Trigonal CsKSe6At2 from first principles

CsKSe6At2 was modelled from KO3At (R3c; itself a constructed crystal) by replacing 50% of the K by Na in an ordered pattern, then replacing O by Se, then replacing Na by Cs.

Structure relaxed by r2SCAN in our DFT code. Also run on that structure: the hybrid PBE0 (VASP).

Computing times, on virtual CPUs of a shared Intel Xeon server
Method | k-points | One run
r2SCAN (our DFT code) | 4×4×4 | 3 min on 4 CPUs
r2SCAN+D3(BJ)-ATM+SOC (our DFT code) | 4×4×4 | 6.2 min on 6 CPUs
PBE0 (VASP) | 2×2×2 | not given
One run is the wall time to compute the 10-atom cell from scratch, at fixed geometry with those k-points, plus any analysis of its bands, orbitals and charges, which differs between methods.

Spin-orbit coupling splits the 6p bands of At by 2 eV or more, so the gaps, masses and densities of states of a method without it are rough. PBE0 is a global hybrid on PBE. PBE0 typically makes a semiconductor's gap 0.5 eV too wide.

The crystal is trigonal (R3). Its primitive cell in JSON:
{"lattice_angstrom": [[3.6236, 2.0921, 10.7134], [-3.6236, 2.0921, 10.7134], [0.0, -4.1841, 10.7134]], "species": ["Se", "Se", "Se", "Se", "Se", "Se", "Cs", "K", "At", "At"], "fractional": [[0.806, 0.416, 0.636], [0.416, 0.636, 0.806], [0.636, 0.806, 0.416], [0.1542, 0.9264, 0.3133], [0.3133, 0.1542, 0.9264], [0.9264, 0.3133, 0.1542], [0.026, 0.026, 0.026], [0.5265, 0.5265, 0.5265], [0.8102, 0.8102, 0.8102], [0.2741, 0.2741, 0.2741]]}

Property | Method and value
Band gap (eV) | r2SCAN gives 1.39, PBE0 gives 2.86
Formation energy (eV/atom) | r2SCAN gives −0.443
Volume per atom (Å³) | r2SCAN gives 48.73
Harmonic-mean electron mass (m_e) | r2SCAN gives 0.611

In r2SCAN the valence edge is mainly Se p and At p; the conduction edge is mainly Se p. AK13 in the program VASP disagrees on the harmonic-mean electron mass, giving 0.811 m_e. The hybrid HSE06 in our DFT code has no result, as it relaxes the crystal to another structure.

At 0 K, r2SCAN finds no imaginary vibration at the zone centre, though PBEsol in our DFT code finds almost no stiffness against one strain.